Relaxed surfaces of InAlSe2 (I4/mcm)

Miller indices refer to the conventional cell with roughly a = 8.1 Å, c = 6.2 Å. A slab's termination, or an adsorbate's site, needn't be the most stable one. Unless it was free, the lattice is the bulk crystal's, which may come from another functional.

A (110) slab (6 Al, 6 In and 12 Se atoms), relaxed in r2SCAN with the first 12 atoms held:
24
Lattice="6.2433 0 0 3.1217 5.7792 0 0 0 31.6775" pbc="T T F"
Se 6.243 2.89 11.894
In 1.561 0 12.949
In 4.682 0 12.949
Se 3.122 2.89 14.005
Se 6.243 1.055 15.839
Al 1.561 2.89 15.839
Al 4.682 2.89 15.839
Se 6.243 4.724 15.839
Se 3.122 2.89 17.673
In 1.561 0 18.728
In 4.682 0 18.728
Se 6.243 2.89 19.784
In 4.682 0 7.643
Se 6.243 2.89 8.211
Al 1.539 2.847 10.038
Al 4.705 2.932 10.038
Se 3.164 1.064 10.06
Se 3.079 4.715 10.06
Se 3.164 1.064 21.617
Al 1.539 2.847 21.64
Al 4.705 2.932 21.64
Se 3.079 4.715 21.617
Se 6.243 2.89 23.467
In 4.682 0 24.034

A (110) slab (6 Al, 6 In and 12 Se atoms), relaxed in r2SCAN with the first 11 atoms held:
24
Lattice="6.2433 0 0 3.1217 5.7792 0 0 0 30.6222" pbc="T T F"
Se 6.243 2.89 11.894
In 1.561 0 12.949
In 4.682 0 12.949
Se 3.122 2.89 14.005
Se 6.243 1.055 15.839
Al 1.561 2.89 15.839
Al 4.682 2.89 15.839
Se 6.243 4.724 15.839
Se 3.122 2.89 17.673
In 1.561 0 18.728
In 4.682 0 18.728
In 1.561 0 7.361
In 4.682 0 7.361
Se 6.243 2.89 8.174
Se 3.122 1.06 9.978
Se 3.122 4.72 9.978
Al 4.703 2.89 10.061
Al 7.784 2.89 10.061
Se 6.243 2.89 19.395
Se 3.122 1.051 21.259
Al 4.701 2.89 21.31
Al 7.786 2.89 21.31
Se 3.122 4.728 21.259
Se 6.243 2.89 23.075

A (100) slab (6 Al, 6 In and 12 Se atoms), relaxed in r2SCAN with the first 8 atoms held:
24
Lattice="6.2433 0 0 0 8.173 0 0 0 25.107" pbc="T T F"
Se 0 1.297 11.256
Se 3.122 6.876 11.256
Al 1.561 0 12.554
Al 4.682 0 12.554
In 1.561 4.086 12.554
In 4.682 4.086 12.554
Se 3.122 1.297 13.851
Se 0 6.876 13.851
Se 0 2.759 7.262
Se 3.122 5.414 7.262
Al 1.561 4.086 8.477
Al 4.682 4.086 8.477
In 1.561 0 8.654
In 4.682 0 8.654
Se 3.122 2.775 9.818
Se 0 5.398 9.818
Se 0 2.775 15.289
Se 3.122 5.398 15.289
In 1.561 0 16.453
In 4.682 0 16.453
Al 1.561 4.086 16.63
Al 4.682 4.086 16.63
Se 3.122 2.759 17.845
Se 0 5.414 17.845
